Relaxed surfaces of NaMgAl3 (I-4m2)

Miller indices refer to the conventional cell with roughly a = 4.3 Å, c = 12.1 Å. A slab's termination, or an adsorbate's site, needn't be the most stable one. Unless it was free, the lattice is the bulk crystal's, which may come from another functional.

A (001) slab (18 Al, 6 Mg and 6 Na atoms), relaxed in r2SCAN:
30
Lattice="6.07 0 0 0 6.07 0 0 0 33.03" pbc="T T F"
Na 5.562 0.189 7.889
Mg 3.193 3.385 8.611
Al 0.038 3.258 8.676
Mg 1.737 1.418 10.337
Al 4.789 1.737 10.583
Al 4.722 4.687 10.649
Al 1.455 4.524 10.664
Al 3.148 3.126 12.139
Al 0.104 0.139 12.201
Na 3.144 0.09 13.493
Na 0.095 3.158 13.501
Al 3.131 3.137 14.748
Al 0.091 0.123 14.786
Al 1.608 1.641 16.485
Mg 4.634 1.633 16.497
Mg 1.621 4.662 16.475
Al 4.644 4.659 16.485
Al 3.114 0.113 18.218
Al 0.1 3.151 18.192
Na 0.067 0.099 19.476
Na 3.137 3.151 19.478
Al 3.102 0.099 20.833
Al 0.116 3.141 20.771
Al 4.509 1.782 22.311
Al 4.658 4.592 22.317
Al 1.712 4.529 22.385
Mg 1.393 1.509 22.636
Al 3.235 3.21 24.287
Mg 3.356 0.052 24.358
Na 0.167 3.749 25.092

A (001) slab (18 Al, 6 Mg and 6 Na atoms), relaxed in r2SCAN with the first 14 atoms held:
30
Lattice="6.07 0 0 0 6.07 0 0 0 31.7351" pbc="T T F"
Al 0 0 12.185
Al 3.035 3.035 12.185
Na 3.035 0 13.48
Na 0 3.035 13.48
Al 0 0 14.775
Al 3.035 3.035 14.775
Al 1.517 1.517 16.515
Mg 4.552 1.517 16.515
Mg 1.517 4.552 16.515
Al 4.552 4.552 16.515
Al 3.035 0 18.255
Al 0 3.035 18.255
Na 0 0 19.55
Na 3.035 3.035 19.55
Na 3.036 3.036 7.589
Na 6.069 6.069 7.589
Al 3.032 0.003 8.631
Al 0.003 3.032 8.632
Mg 1.518 1.517 10.428
Mg 4.552 4.553 10.422
Al 4.553 1.517 10.49
Al 1.518 4.552 10.49
Al 5.701 3.404 20.905
Al 3.395 5.71 20.899
Mg 1.514 1.521 21.651
Al 4.538 1.527 22.489
Al 1.508 4.567 22.489
Mg 4.544 4.561 23.247
Al 0.526 0.555 23.979
Al 2.48 2.509 23.979

A (112) slab (18 Al, 6 Mg and 6 Na atoms), relaxed in r2SCAN with the first 10 atoms held:
30
Lattice="6.07 0 0 0 6.7865 0 0 0 29.5511" pbc="T T F"
Al 0 1.556 12.839
Na 3.035 2.715 13.418
Mg 1.517 6.108 13.418
Al 4.552 6.108 13.418
Al 0 3.873 13.997
Al 3.035 0.199 15.554
Na 0 1.357 16.133
Al 1.517 4.751 16.133
Mg 4.552 4.751 16.133
Al 3.035 2.516 16.712
Mg 3.267 1.202 7.949
Na 4.634 4.763 7.88
Al 0.121 1.302 8.25
Al 1.595 3.397 8.363
Al 1.551 5.924 8.787
Al 3.391 2.873 10.245
Mg 4.797 0.471 10.605
Al 1.634 0.976 10.725
Na 0.082 4.056 10.981
Al 3.022 5.239 11.169
Al 6.057 5.619 18.383
Na 3.117 0.016 18.57
Al 4.669 3.096 18.826
Mg 1.762 3.601 18.946
Al 0.356 1.199 19.306
Al 4.586 4.934 20.764
Al 4.63 0.675 21.188
Al 3.156 2.77 21.301
Mg 0.232 2.87 21.602
Na 1.599 6.096 21.671
